Relaxed crystal structures

Li6Mn4O7 (R3), relaxed in r2SCAN:
{"group": "R3", "cell": {"a": 8.669, "c": 8.194}, "sites": [["Mn", "3a", 0, 0, 0.012], ["Mn", "9b", 0.8365, 0.087, 0.3271], ["Li", "9b", 0.7056, 0.5748, 0.9553], ["Li", "9b", 0.9582, 0.7741, 0.7944], ["O", "3a", 0, 0, 0.2518], ["O", "9b", 0.7039, 0.5518, 0.2101], ["O", "9b", 0.7825, 0.0357, 0.5678]]}

Li3Mn2O4 (P-42c), relaxed in r2SCAN:
{"group": "P-42c", "cell": {"a": 4.737, "c": 8.346}, "sites": [["Li", "2a", 0, 0, 0.25], ["Li", "2b", 0.5, 0, 0.25], ["Li", "2e", 0, 0, 0], ["Mn", "2d", 0, 0.5, 0.25], ["Mn", "2f", 0.5, 0.5, 0], ["O", "8n", 0.2358, 0.2464, 0.1393]]}

Li3MnGaO4 (P-42c), relaxed in r2SCAN:
{"group": "P-42c", "cell": {"a": 4.63, "c": 8.901}, "sites": [["Li", "2a", 0, 0, 0.25], ["Li", "2b", 0.5, 0, 0.25], ["Li", "2e", 0, 0, 0], ["Ga", "2d", 0, 0.5, 0.25], ["Mn", "2f", 0.5, 0.5, 0], ["O", "8n", 0.2257, 0.2518, 0.135]]}

Li6Mn5O8 (C2), relaxed in r2SCAN:
{"group": "C2", "cell": {"a": 6.684, "b": 8.95, "c": 6.692, "beta": 91.81}, "sites": [["Li", "2a", 0, 0, 0], ["Li", "2a", 0, 0.4622, 0], ["Li", "2a", 0, 0.7353, 0], ["Li", "2b", 0, 0.5067, 0.5], ["Li", "4c", 0.2649, -0.0102, 0.2331], ["Mn", "2b", 0, -0.0153, 0.5], ["Mn", "4c", 0.246, 0.276, 0.2654], ["Mn", "4c", 0.2666, 0.7029, 0.2623], ["O", "4c", 0.0319, 0.1094, 0.2486], ["O", "4c", -0.0137, 0.6192, 0.2366], ["O", "4c", 0.2382, 0.374, 0.5282], ["O", "4c", 0.2607, 0.3544, -0.0179]]}

Li6Mg2Mn3O8 (C2), relaxed in r2SCAN:
{"group": "C2", "cell": {"a": 6.606, "b": 8.975, "c": 6.687, "beta": 91.02}, "sites": [["Li", "2a", 0, 0, 0], ["Li", "2a", 0, 0.4662, 0], ["Li", "2a", 0, 0.7362, 0], ["Li", "2b", 0, 0.5058, 0.5], ["Li", "4c", 0.264, -0.0053, 0.2331], ["Mn", "2b", 0, -0.0249, 0.5], ["Mn", "4c", 0.2394, 0.2755, 0.2635], ["Mg", "4c", 0.2623, 0.7149, 0.2574], ["O", "4c", 0.0214, 0.1095, 0.2544], ["O", "4c", -0.0095, 0.6201, 0.2366], ["O", "4c", 0.2348, 0.3712, 0.5321], ["O", "4c", 0.2592, 0.3557, -0.0203]]}
